Relaxed structures from a DFT study of F on O's site in amorphous In-Ga oxide (In:Ga = 1:5)

They can include metastable forms and reference structures, such as a clean host or a free molecule. Learned potentials proposed many of the starting structures, and made any amorphous part.

A periodic cell (FGa60In12O107, charge +1), relaxed in r2SCAN:
180
Lattice="12.9607 0 0 0 12.9607 0 0 0 12.9607" pbc="T T T"
O 4.929 11.814 0.138
O 12.888 2.279 0.232
Ga 5.473 0.969 0.322
O 3.294 4.987 0.252
Ga 11.959 3.9 0.407
O 10.596 9.841 0.551
Ga 4.531 6.306 0.756
O 5.23 2.896 0.94
O 7.846 10.769 0.92
Ga 3.112 12.266 0.893
O 0.56 4.97 0.973
O 10.798 6.795 1.026
Ga 8.591 12.649 0.996
O 7.886 7.326 1.136
O 3.445 7.743 1.104
Ga 9.349 2.952 1.243
Ga 11.557 11.796 1.154
O 1.005 7.939 1.311
O 5.576 9.369 1.317
O 7.88 4.053 1.353
O 2.335 2.658 1.536
In 12.055 8.564 1.472
O 2.615 10.528 1.623
Ga 6.131 11.194 1.576
O 4.278 0.567 1.726
O 6.851 0.025 1.82
Ga 0.573 1.51 1.817
O 5.823 5.69 1.945
O 1.642 12.915 1.921
O 8.944 1.363 1.958
O 10.744 4.047 1.985
O 12.66 10.56 1.97
O 12.008 0.427 2.206
O 9.938 11.799 2.205
Ga 6.157 3.875 2.264
Ga 1.558 4.17 2.267
Ga 4.057 9.517 2.302
In 9.287 9.778 2.313
Ga 10.289 5.824 2.488
Ga 3.729 2.106 2.558
Ga 2.051 7.332 2.735
Ga 1.175 11.29 2.698
Ga 7.263 7.171 2.884
O 2.551 5.526 3.023
O 0.377 2.969 3.094
O 4.941 11.118 3.051
O 10.9 8.555 3.233
Ga 7.509 1.031 3.307
O 7.713 9.016 3.367
O 4.494 3.573 3.47
O 8.768 6.129 3.561
O 3.346 8.449 3.576
O 6.893 2.783 3.657
In 10.754 0.118 3.812
O 11.62 5.782 3.756
O 3.413 1.111 4.139
O 0.785 7.523 4.082
O 5.979 7.197 4.237
Ga 4.573 12.521 4.218
In 11.8 3.674 4.27
O 8.864 0.642 4.454
Ga 3.676 4.976 4.463
Ga 11.808 7.501 4.526
O 0.841 11.31 4.494
O 6.237 0.263 4.697
O 9.853 3.827 5.013
Ga 7.143 9.406 5.085
O 10.84 11.405 5.137
O 11.407 1.601 5.206
Ga 4.157 8.177 5.231
Ga 6.056 3.067 5.305
Ga 9.461 5.578 5.288
Ga 12.397 10.501 5.49
O 2.542 3.883 5.557
O 5.419 4.828 5.593
O 3.453 6.457 5.59
O 3.732 11.76 5.622
Ga 3.121 2.131 5.657
O 5.401 9.464 5.695
O 7.935 10.931 5.691
Ga 6.67 6.546 5.792
Ga 1.395 7.81 5.824
O 12.525 8.702 5.898
In 9.239 1.962 6.01
O 10.644 6.832 5.955
O 7.905 7.996 6.019
O 12.768 3.773 6.184
Ga 7.029 12.478 6.232
O 2.749 8.913 6.312
In 1.843 12.147 6.266
O 4.812 2.203 6.423
O 8.013 5.483 6.477
O 7.39 2.776 6.602
Ga 9.609 11.47 6.584
O 2.047 1.196 6.757
O 0.678 6.396 6.786
Ga 12.042 2.24 6.866
Ga 1.33 4.637 6.939
O 8.605 0.08 7.016
O 0.161 11.174 7.045
Ga 4.444 5.555 7.165
O 5.555 7.024 7.207
In 4.311 10.504 7.242
O 9.942 9.659 7.293
Ga 8.779 8.301 7.57
O 5.831 12.088 7.62
O 10.392 2.458 7.667
Ga 7.509 4.229 7.735
In 11.807 7.08 7.684
O 12.84 1.054 7.983
O 2.933 5.139 8.05
O 2.542 11.22 8.143
O 10.792 11.824 8.084
Ga 5.024 2.57 8.245
O 5.708 4.328 8.306
Ga 1.576 1.74 8.53
Ga 0.968 10.367 8.511
O 0.993 3.603 8.578
O 9.775 7.162 8.656
O 7.476 9.035 8.708
Ga 5.975 7.867 8.824
O 12.412 9.001 8.8
Ga 10.908 10.141 8.804
O 4.719 9.299 8.9
O 3.359 2.424 8.979
O 8.824 4.325 9.027
Ga 12.041 12.771 9.003
F 1.918 8.665 9.312
Ga 6.113 12.716 9.327
O 6.126 1.627 9.382
Ga 9.99 2.832 9.41
O 12.54 6.169 9.439
Ga 2.763 4.128 9.61
O 7.005 6.447 9.646
Ga 8.791 6.057 9.769
O 4.522 6.887 9.796
O 0.094 11.394 9.849
O 7.694 11.949 10.017
O 1.539 0.836 10.108
Ga 12.765 4.432 10.111
Ga 3.628 8.424 10.109
O 10.859 0.462 10.219
O 11.598 3.048 10.21
Ga 7.827 10.034 10.249
O 8.691 1.834 10.269
O 9.901 10.393 10.326
O 4.555 12.286 10.301
Ga 5.601 5.513 10.586
In 0.178 7.909 10.561
Ga 9.091 0.026 10.691
O 4.22 4.257 10.813
Ga 3.114 0.476 10.872
Ga 7.048 2.398 10.923
O 1.492 4.338 10.978
O 6.188 9.88 11.217
O 6.789 4.164 11.368
O 11.316 7.971 11.538
O 8.433 8.713 11.519
Ga 4.677 10.863 11.515
O 9.173 5.847 11.559
Ga 0.711 11.407 11.641
O 1.788 7.118 11.686
O 3.493 9.398 11.652
Ga 10.116 9.336 11.829
O 12.096 5.126 11.908
In 11.474 1.299 12
O 0.74 9.581 11.962
O 3.975 1.602 12.063
O 2.409 12.112 12.092
O 6.885 1.091 12.175
Ga 10.793 6.35 12.205
O 5.779 6.588 12.297
Ga 4.027 3.404 12.497
Ga 1.584 5.445 12.455
O 12.364 12.329 12.544
O 9.611 12.857 12.463
O 10.341 2.95 12.677
In 6.821 8.645 12.819
In 7.567 5.518 12.912
Ga 2.136 8.615 12.87

A periodic cell (FGa60In12O107, charge +1), relaxed in HSE06:
180
Lattice="12.9607 0 0 0 12.9607 0 0 0 12.9607" pbc="T T T"
O 4.92 11.821 0.143
O 12.85 2.253 0.241
O 3.288 4.966 0.226
Ga 5.468 0.988 0.314
Ga 11.938 3.885 0.375
O 10.609 9.833 0.575
Ga 4.513 6.285 0.756
O 5.232 2.899 0.898
O 0.552 4.948 0.935
Ga 3.104 12.276 0.903
O 10.807 6.821 1.026
O 7.864 10.81 0.974
Ga 8.599 12.655 1.016
O 7.852 7.301 1.132
O 3.446 7.736 1.078
Ga 9.336 2.957 1.231
Ga 11.587 11.792 1.202
O 7.858 4.038 1.342
O 1.011 7.953 1.319
O 5.581 9.395 1.306
In 12.067 8.569 1.495
O 2.292 2.644 1.573
Ga 6.135 11.22 1.571
O 4.265 0.584 1.706
O 2.631 10.557 1.664
O 6.841 0.06 1.813
Ga 0.562 1.519 1.83
O 10.726 4.071 1.931
O 5.79 5.661 1.931
O 1.635 12.923 1.934
O 8.946 1.369 1.956
O 12.683 10.555 1.999
O 12.022 0.417 2.248
Ga 6.125 3.861 2.248
O 9.963 11.808 2.222
Ga 1.526 4.177 2.258
Ga 4.072 9.538 2.304
In 9.306 9.804 2.326
Ga 10.323 5.828 2.477
Ga 3.693 2.088 2.569
Ga 2.056 7.339 2.735
Ga 1.19 11.303 2.723
Ga 7.318 7.182 2.898
O 2.525 5.525 3.013
O 0.337 2.993 3.087
O 4.962 11.131 3.054
O 10.914 8.561 3.24
Ga 7.51 1.041 3.304
O 4.462 3.566 3.431
O 7.761 9.015 3.382
O 6.857 2.773 3.647
O 8.81 6.136 3.554
O 3.375 8.436 3.552
In 10.76 0.124 3.839
O 11.64 5.778 3.751
O 0.791 7.534 4.082
O 3.431 1.095 4.152
O 6.03 7.188 4.225
Ga 4.595 12.515 4.238
In 11.811 3.686 4.302
O 8.874 0.668 4.443
Ga 3.667 4.959 4.439
Ga 11.816 7.501 4.526
O 0.856 11.318 4.515
O 6.258 0.244 4.708
O 9.87 3.832 5.012
Ga 7.157 9.395 5.092
O 11.407 1.605 5.222
Ga 4.15 8.172 5.22
O 10.853 11.413 5.154
Ga 6.07 3.064 5.31
Ga 9.475 5.581 5.28
Ga 12.41 10.512 5.504
O 2.549 3.873 5.555
O 5.419 4.811 5.568
O 3.482 6.443 5.561
O 3.741 11.748 5.628
Ga 3.129 2.122 5.663
O 5.408 9.443 5.684
O 7.944 10.918 5.707
Ga 6.679 6.549 5.792
Ga 1.38 7.82 5.825
O 12.528 8.711 5.894
In 9.249 1.964 6.007
O 10.671 6.817 5.953
O 7.908 7.998 6.049
O 12.776 3.766 6.192
Ga 7.045 12.466 6.241
O 2.753 8.896 6.292
In 1.86 12.137 6.278
O 4.823 2.194 6.414
O 8.017 5.473 6.448
O 7.408 2.777 6.59
Ga 9.623 11.465 6.598
O 2.049 1.182 6.753
O 0.674 6.399 6.779
Ga 12.038 2.242 6.88
Ga 1.337 4.644 6.933
O 8.624 0.074 7
Ga 4.45 5.537 7.13
O 0.176 11.182 7.053
O 5.563 7.002 7.205
In 4.326 10.498 7.23
O 9.941 9.664 7.321
Ga 8.777 8.312 7.598
O 5.845 12.076 7.625
O 10.384 2.461 7.662
Ga 7.513 4.234 7.717
In 11.808 7.082 7.685
O 12.839 1.066 7.998
O 2.94 5.158 8.03
O 2.551 11.191 8.128
O 10.808 11.82 8.099
Ga 5.028 2.568 8.232
O 5.714 4.316 8.269
Ga 1.586 1.748 8.521
Ga 0.964 10.383 8.526
O 1.003 3.611 8.563
O 9.769 7.145 8.65
O 7.48 9.018 8.747
Ga 5.974 7.855 8.817
O 12.414 9.011 8.81
Ga 10.91 10.145 8.827
O 3.359 2.455 8.941
O 4.731 9.295 8.872
O 8.814 4.329 9.018
Ga 12.039 12.786 9.021
F 1.918 8.672 9.318
Ga 6.103 12.706 9.335
O 6.112 1.615 9.373
Ga 9.981 2.843 9.402
O 12.537 6.185 9.431
Ga 2.756 4.142 9.581
O 7.001 6.436 9.64
Ga 8.785 6.05 9.773
O 4.531 6.915 9.81
O 0.1 11.409 9.864
O 7.687 11.946 10.029
O 1.572 0.828 10.081
Ga 12.752 4.448 10.101
Ga 3.635 8.453 10.086
O 10.853 0.463 10.24
O 8.679 1.841 10.248
O 11.585 3.076 10.177
Ga 7.821 10.034 10.279
O 9.896 10.376 10.34
O 4.552 12.269 10.312
Ga 5.597 5.529 10.588
In 0.162 7.911 10.564
Ga 9.07 0.045 10.694
O 4.215 4.275 10.784
Ga 3.113 0.458 10.884
Ga 7.037 2.398 10.906
O 1.481 4.352 10.948
O 6.176 9.867 11.232
O 6.771 4.16 11.362
O 11.297 7.973 11.523
Ga 4.678 10.858 11.536
O 9.151 5.866 11.569
O 8.421 8.754 11.577
O 3.482 9.402 11.638
O 1.75 7.106 11.688
Ga 0.701 11.397 11.66
O 12.056 5.121 11.896
Ga 10.116 9.342 11.855
In 11.433 1.253 12.043
O 3.967 1.609 12.046
O 0.742 9.572 11.96
O 6.861 1.09 12.146
O 2.389 12.119 12.11
Ga 10.779 6.362 12.212
O 5.773 6.577 12.301
Ga 1.586 5.427 12.438
Ga 4.053 3.409 12.453
O 9.586 12.871 12.462
O 12.347 12.304 12.569
O 10.324 2.921 12.665
In 6.782 8.603 12.818
In 7.548 5.498 12.916
Ga 2.133 8.584 12.854

A periodic cell (FGa60In12O107, charge -1), relaxed in r2SCAN:
180
Lattice="12.9607 0 0 0 12.9607 0 0 0 12.9607" pbc="T T T"
In 7.472 5.521 0.013
O 3.517 4.936 0.119
Ga 2.071 8.775 0.064
O 4.881 11.756 0.144
O 12.921 2.322 0.228
Ga 5.468 0.959 0.337
Ga 11.99 3.927 0.415
O 10.545 9.917 0.531
Ga 4.535 6.362 0.732
O 7.778 10.821 0.833
Ga 8.412 12.797 0.807
O 0.647 5.006 0.919
Ga 3.075 12.241 0.891
O 5.303 2.818 1.029
O 10.814 6.851 1.036
O 7.894 7.404 1.086
Ga 11.45 11.914 1.085
Ga 9.376 2.985 1.241
O 3.438 7.756 1.151
O 7.948 4.12 1.44
O 0.966 8.015 1.414
In 12.017 8.663 1.44
O 5.592 9.344 1.401
O 4.185 0.586 1.627
O 2.264 2.647 1.635
O 2.531 10.471 1.564
Ga 6.082 11.201 1.577
Ga 0.576 1.538 1.821
O 5.901 5.675 1.763
O 6.776 0.01 1.899
O 8.816 1.408 1.875
O 1.608 12.897 1.92
O 10.766 4.093 1.961
O 12.537 10.668 1.998
O 11.967 0.506 2.191
O 9.87 11.894 2.201
Ga 6.199 3.887 2.308
Ga 1.523 4.189 2.301
Ga 4.02 9.509 2.305
In 9.276 9.904 2.285
Ga 3.807 2.192 2.448
Ga 10.325 5.865 2.486
Ga 1.092 11.315 2.708
Ga 1.991 7.357 2.804
O 2.549 5.578 2.947
Ga 7.358 7.252 2.855
O 4.821 11.175 2.998
O 0.279 3.029 3.063
O 10.874 8.588 3.217
Ga 7.509 1.056 3.314
O 4.517 3.696 3.342
O 7.761 9.082 3.349
O 8.812 6.176 3.555
O 3.248 8.524 3.606
O 6.903 2.806 3.738
In 10.764 0.095 3.822
O 11.63 5.809 3.77
O 3.54 1.192 4.085
O 6.047 7.141 4.125
O 0.746 7.499 4.164
Ga 4.585 12.559 4.216
In 11.776 3.706 4.295
O 8.898 0.734 4.442
Ga 3.692 5.021 4.372
Ga 11.767 7.554 4.529
O 0.855 11.394 4.529
O 6.264 0.269 4.695
O 9.849 3.864 5.048
Ga 7.131 9.457 5.043
O 11.426 1.598 5.197
O 10.887 11.407 5.19
O 2.474 3.883 5.293
Ga 9.43 5.615 5.304
Ga 4.036 8.258 5.269
Ga 6.168 3.118 5.43
O 5.459 4.857 5.508
O 3.471 6.478 5.523
O 5.359 9.51 5.49
Ga 3.197 2.215 5.592
Ga 12.476 10.559 5.594
O 7.928 10.984 5.641
O 3.778 11.801 5.641
Ga 6.648 6.6 5.753
Ga 1.287 7.837 5.919
O 12.468 8.749 5.913
In 9.268 2.004 6.047
O 10.627 6.853 5.963
O 7.852 8.058 6.024
O 12.781 3.736 6.18
Ga 7.071 12.54 6.223
In 1.916 12.261 6.322
O 2.658 8.925 6.371
O 4.85 2.247 6.457
O 7.988 5.541 6.496
Ga 9.605 11.465 6.592
O 7.48 2.862 6.72
O 2.14 1.33 6.763
Ga 12.108 2.172 6.848
Ga 1.341 4.614 6.847
O 0.643 6.368 6.843
O 8.658 0.093 7.014
Ga 4.497 5.526 7.052
O 0.374 11.094 7.139
O 5.493 7.077 7.17
In 4.432 10.6 7.295
O 9.672 9.737 7.447
O 5.89 12.23 7.624
O 10.484 2.371 7.69
O 3.053 4.728 7.719
In 11.721 7.031 7.746
Ga 8.613 8.267 7.657
O 0.007 0.998 7.932
Ga 7.507 4.38 7.886
O 10.928 11.79 8.002
O 5.671 4.324 8.182
O 2.739 11.486 8.181
Ga 5 2.608 8.316
Ga 5.452 8.53 8.421
Ga 1.631 1.827 8.578
O 0.993 3.664 8.597
Ga 1.328 10.412 8.616
O 9.664 7.116 8.656
O 12.104 8.85 8.811
O 7.277 8.981 8.753
Ga 10.853 10.146 8.81
Ga 12.203 12.685 8.959
O 8.937 4.213 9.089
O 3.394 2.434 9.176
Ga 10.046 2.69 9.43
O 7.083 6.063 9.446
O 1.747 8.837 9.427
Ga 6.142 12.763 9.361
O 6.172 1.663 9.462
O 12.386 6.143 9.529
F 2.392 6.319 9.533
Ga 2.721 4.35 9.553
Ga 8.843 5.956 9.822
O 4.698 7.492 9.79
O 0.22 11.347 9.856
O 7.709 11.918 10.006
O 1.54 0.877 10.143
O 11.005 0.416 10.154
O 11.656 2.982 10.245
Ga 12.759 4.441 10.176
Ga 7.598 10.05 10.226
O 8.797 1.645 10.336
O 4.576 12.325 10.314
Ga 5.557 5.945 10.407
Ga 3.039 7.959 10.403
O 10.019 10.655 10.403
In 0.105 7.998 10.517
O 4.298 4.608 10.594
Ga 9.338 12.686 10.649
Ga 3.19 0.639 10.826
Ga 7.186 2.197 11.041
O 1.493 4.293 11.022
O 6.014 9.895 11.182
O 8.395 8.864 11.443
O 11.242 8.022 11.548
Ga 4.476 10.857 11.513
O 9.097 5.866 11.637
O 6.549 3.826 11.71
O 3.381 9.357 11.708
Ga 0.738 11.434 11.665
O 1.813 7.196 11.808
Ga 10.091 9.447 11.797
In 11.57 1.369 11.912
O 4.234 1.737 11.925
O 11.997 5.117 11.928
O 2.471 12.153 12.049
O 0.606 9.641 12.14
Ga 4.634 3.569 12.203
Ga 10.754 6.391 12.226
O 5.804 6.679 12.21
O 7.031 0.879 12.349
Ga 1.773 5.393 12.453
O 12.43 12.419 12.549
O 9.728 12.764 12.481
O 10.354 2.919 12.681
In 6.801 8.741 12.805

A periodic cell (FGa60In12O107, charge -1), relaxed in HSE06:
180
Lattice="12.9607 0 0 0 12.9607 0 0 0 12.9607" pbc="T T T"
In 7.442 5.472 0.016
O 3.474 4.924 0.084
Ga 2.067 8.757 0.061
O 4.863 11.772 0.13
O 12.858 2.284 0.241
Ga 5.428 0.984 0.352
Ga 11.964 3.908 0.387
O 10.55 9.872 0.573
Ga 4.493 6.32 0.728
Ga 8.284 12.928 0.652
O 0.625 4.986 0.886
O 7.828 11.034 0.914
Ga 3.046 12.232 0.885
O 5.254 2.821 1.007
O 10.832 6.854 1.035
O 7.846 7.349 1.068
O 3.48 7.778 1.118
Ga 11.565 11.924 1.224
Ga 9.366 2.985 1.253
O 7.917 4.081 1.435
O 0.984 7.999 1.424
O 5.651 9.402 1.359
In 12.031 8.647 1.482
O 4.109 0.599 1.59
O 2.232 2.651 1.649
O 2.569 10.47 1.584
Ga 6.089 11.268 1.554
O 5.852 5.607 1.709
O 8.812 1.377 1.832
Ga 0.579 1.55 1.839
O 6.655 0.148 1.866
O 10.759 4.094 1.94
O 1.593 12.879 1.93
O 12.637 10.62 2.01
O 12.024 0.519 2.286
Ga 6.162 3.86 2.293
Ga 1.496 4.208 2.283
Ga 4.073 9.505 2.27
In 9.29 9.982 2.285
O 10.044 11.857 2.319
Ga 3.767 2.175 2.456
Ga 10.392 5.86 2.489
Ga 2.002 7.37 2.824
Ga 1.158 11.295 2.755
O 2.539 5.581 2.934
Ga 7.463 7.271 2.865
O 4.857 11.18 2.986
O 0.272 3.058 3.07
O 10.909 8.574 3.242
Ga 7.509 1.062 3.291
O 4.488 3.671 3.34
O 7.828 9.09 3.343
O 8.884 6.18 3.549
O 3.297 8.518 3.571
O 6.878 2.798 3.722
O 11.687 5.8 3.772
In 10.79 0.101 3.892
O 3.554 1.168 4.092
O 6.133 7.109 4.087
O 0.773 7.516 4.185
Ga 4.614 12.543 4.221
In 11.802 3.713 4.327
O 8.914 0.788 4.412
Ga 3.678 5.005 4.362
Ga 11.794 7.551 4.542
O 0.893 11.376 4.567
O 6.293 0.245 4.69
O 9.875 3.873 5.047
Ga 7.166 9.448 5.034
O 11.43 1.613 5.23
O 2.483 3.874 5.312
Ga 9.455 5.619 5.303
Ga 4.038 8.264 5.251
O 10.928 11.423 5.251
Ga 6.165 3.116 5.413
O 5.462 4.849 5.49
O 3.508 6.478 5.488
O 5.391 9.478 5.459
Ga 3.198 2.2 5.59
Ga 12.504 10.562 5.634
O 7.954 10.973 5.642
O 3.806 11.773 5.637
Ga 6.662 6.603 5.74
Ga 1.289 7.844 5.943
O 12.49 8.755 5.93
In 9.277 2.015 6.035
O 10.665 6.835 5.968
O 7.866 8.059 6.038
O 12.79 3.739 6.194
Ga 7.094 12.526 6.217
In 1.958 12.235 6.332
O 4.853 2.247 6.444
O 2.677 8.915 6.357
O 7.998 5.535 6.468
Ga 9.625 11.457 6.615
O 7.485 2.86 6.689
O 2.147 1.299 6.753
O 0.64 6.376 6.848
Ga 12.1 2.193 6.878
Ga 1.344 4.626 6.856
O 8.682 0.092 6.986
Ga 4.509 5.524 7.023
O 5.512 7.065 7.161
O 0.398 11.115 7.172
In 4.463 10.578 7.285
O 9.668 9.74 7.472
O 5.909 12.214 7.612
O 10.465 2.4 7.686
O 3.047 4.795 7.716
Ga 8.612 8.274 7.676
Ga 7.515 4.37 7.846
In 11.719 7.029 7.76
O 0.001 1.02 7.949
O 10.929 11.78 8.044
O 5.687 4.322 8.158
O 2.775 11.458 8.175
Ga 5.001 2.617 8.297
Ga 5.478 8.514 8.416
Ga 1.649 1.832 8.559
O 0.999 3.665 8.58
O 9.648 7.096 8.651
Ga 1.343 10.444 8.653
O 12.076 8.838 8.831
O 7.292 8.975 8.792
Ga 10.84 10.138 8.843
Ga 12.211 12.697 8.969
O 3.388 2.49 9.123
O 8.903 4.225 9.083
Ga 6.118 12.746 9.349
O 6.142 1.644 9.446
Ga 10.028 2.717 9.425
O 1.719 8.849 9.436
Ga 2.712 4.354 9.532
O 7.058 6.089 9.464
O 12.391 6.146 9.527
F 2.387 6.334 9.55
Ga 8.811 5.958 9.827
O 4.681 7.512 9.787
O 0.22 11.364 9.884
O 7.686 11.916 10.002
O 1.584 0.86 10.098
O 11.003 0.418 10.159
O 11.625 2.998 10.243
Ga 12.737 4.441 10.171
O 8.769 1.656 10.289
Ga 7.615 10.052 10.262
O 4.567 12.297 10.317
Ga 5.526 5.954 10.39
Ga 3.018 7.973 10.393
O 9.966 10.625 10.418
In 0.084 7.999 10.524
O 4.288 4.611 10.58
Ga 9.319 12.701 10.597
Ga 3.18 0.591 10.852
Ga 7.161 2.197 11.002
O 1.472 4.301 10.995
O 6.013 9.876 11.19
O 11.208 8.017 11.526
O 8.366 8.897 11.529
Ga 4.489 10.84 11.521
O 9.067 5.87 11.643
O 6.527 3.803 11.701
O 3.367 9.363 11.7
Ga 0.697 11.421 11.701
O 1.793 7.199 11.805
Ga 10.078 9.444 11.842
O 4.222 1.731 11.897
O 11.963 5.117 11.921
In 11.471 1.322 11.963
O 0.601 9.626 12.147
O 2.424 12.155 12.062
Ga 4.607 3.561 12.18
Ga 10.728 6.396 12.23
O 5.775 6.652 12.199
O 6.99 0.889 12.326
Ga 1.74 5.392 12.425
O 9.671 12.843 12.414
O 12.378 12.389 12.593
O 10.315 2.922 12.677
In 6.706 8.611 12.756
